Relaxed crystal structures

TlAgI2 (I4/mcm), relaxed in PBE:
{"group": "I4/mcm", "cell": {"a": 8.515, "c": 7.859}, "sites": [["Tl", "4a", 0, 0, 0.25], ["Ag", "4b", 0, 0.5, 0.25], ["I", "8h", 0.1767, 0.6767, 0]]}

Cs2AgAuBr6 (I4/mmm), relaxed in PBE:
{"group": "I4/mmm", "cell": {"a": 7.838, "c": 11.993}, "sites": [["Cs", "4d", 0, 0.5, 0.25], ["Au", "2a", 0, 0, 0], ["Ag", "2b", 0, 0, 0.5], ["Br", "8h", 0.2257, 0.2257, 0], ["Br", "4e", 0, 0, 0.2905]]}
